Relaxed crystal structures

Pr3NbO4Cl6 (P63/m), relaxed in r2SCAN+rVV10:
{"group": "P6_3/m", "cell": {"a": 12.729, "c": 3.973}, "sites": [["Pr", "6h", 0.396, 0.1138, 0.25], ["Nb", "2c", "1/3", "2/3", 0.25], ["O", "2d", "2/3", "1/3", 0.25], ["O", "6h", 0.2001, 0.6921, 0.25], ["Cl", "6h", 0.1009, 0.2463, 0.25], ["Cl", "6h", 0.446, 0.3734, 0.25]]}

Pr3TaO4Cl6 (P63/m), relaxed in r2SCAN+rVV10:
{"group": "P6_3/m", "cell": {"a": 12.749, "c": 3.962}, "sites": [["Pr", "6h", 0.3956, 0.1133, 0.25], ["Ta", "2c", "1/3", "2/3", 0.25], ["O", "2d", "2/3", "1/3", 0.25], ["O", "6h", 0.2002, 0.6923, 0.25], ["Cl", "6h", 0.1009, 0.2461, 0.25], ["Cl", "6h", 0.446, 0.3732, 0.25]]}

Pr3TaO4I6 (P63/m), relaxed in r2SCAN+rVV10:
{"group": "P6_3/m", "cell": {"a": 14.873, "c": 4.043}, "sites": [["Pr", "6h", 0.4397, 0.1362, 0.25], ["Ta", "2c", "1/3", "2/3", 0.25], ["O", "2d", "2/3", "1/3", 0.25], ["O", "6h", 0.2157, 0.6835, 0.25], ["I", "6h", 0.1532, 0.2651, 0.25], ["I", "6h", 0.4491, 0.3735, 0.25]]}

Y3TaO4Br6 (P63/m), no spin, relaxed in r2SCAN+rVV10:
{"group": "P6_3/m", "cell": {"a": 13.555, "c": 3.839}, "sites": [["Y", "6h", 0.4219, 0.1209, 0.25], ["Ta", "2c", "1/3", "2/3", 0.25], ["O", "2d", "2/3", "1/3", 0.25], ["O", "6h", 0.2017, 0.6823, 0.25], ["Br", "6h", 0.1502, 0.2617, 0.25], ["Br", "6h", 0.4487, 0.3733, 0.25]]}

La3NbO4Br6 (P63/m), relaxed in r2SCAN+rVV10:
{"group": "P6_3/m", "cell": {"a": 13.448, "c": 4.04}, "sites": [["La", "6h", 0.4095, 0.1237, 0.25], ["Nb", "2c", "1/3", "2/3", 0.25], ["O", "2d", "2/3", "1/3", 0.25], ["O", "6h", 0.2066, 0.6905, 0.25], ["Br", "6h", 0.1077, 0.2504, 0.25], ["Br", "6h", 0.4492, 0.3766, 0.25]]}

Sm3TaO4Br6 (P63/m), relaxed in r2SCAN+rVV10:
{"group": "P6_3/m", "cell": {"a": 13.283, "c": 3.924}, "sites": [["Sm", "6h", 0.4094, 0.1203, 0.25], ["Ta", "2c", "1/3", "2/3", 0.25], ["O", "2d", "2/3", "1/3", 0.25], ["O", "6h", 0.203, 0.6886, 0.25], ["Br", "6h", 0.1166, 0.2518, 0.25], ["Br", "6h", 0.4479, 0.3742, 0.25]]}

Pr3NbO4I6 (P63/m), relaxed in r2SCAN+rVV10:
{"group": "P6_3/m", "cell": {"a": 14.85, "c": 4.059}, "sites": [["Pr", "6h", 0.4404, 0.1374, 0.25], ["Nb", "2c", "1/3", "2/3", 0.25], ["O", "2d", "2/3", "1/3", 0.25], ["O", "6h", 0.2158, 0.6837, 0.25], ["I", "6h", 0.1532, 0.2653, 0.25], ["I", "6h", 0.4491, 0.3738, 0.25]]}

Nd3TaO4Cl6 (P63/m), relaxed in r2SCAN+rVV10:
{"group": "P6_3/m", "cell": {"a": 12.679, "c": 3.935}, "sites": [["Nd", "6h", 0.395, 0.1133, 0.25], ["Ta", "2c", "1/3", "2/3", 0.25], ["O", "2d", "2/3", "1/3", 0.25], ["O", "6h", 0.1994, 0.6927, 0.25], ["Cl", "6h", 0.101, 0.2457, 0.25], ["Cl", "6h", 0.4453, 0.3727, 0.25]]}

Pr3NbO4Br6 (P63/m), relaxed in r2SCAN+rVV10:
{"group": "P6_3/m", "cell": {"a": 13.356, "c": 4.009}, "sites": [["Pr", "6h", 0.4077, 0.1213, 0.25], ["Nb", "2c", "1/3", "2/3", 0.25], ["O", "2d", "2/3", "1/3", 0.25], ["O", "6h", 0.2056, 0.6905, 0.25], ["Br", "6h", 0.1064, 0.2494, 0.25], ["Br", "6h", 0.4493, 0.376, 0.25]]}

Pr3TaO4Br6 (P63/m), relaxed in r2SCAN+rVV10:
{"group": "P6_3/m", "cell": {"a": 13.376, "c": 3.997}, "sites": [["Pr", "6h", 0.4072, 0.1208, 0.25], ["Ta", "2c", "1/3", "2/3", 0.25], ["O", "2d", "2/3", "1/3", 0.25], ["O", "6h", 0.2055, 0.6905, 0.25], ["Br", "6h", 0.1064, 0.2493, 0.25], ["Br", "6h", 0.4493, 0.3758, 0.25]]}
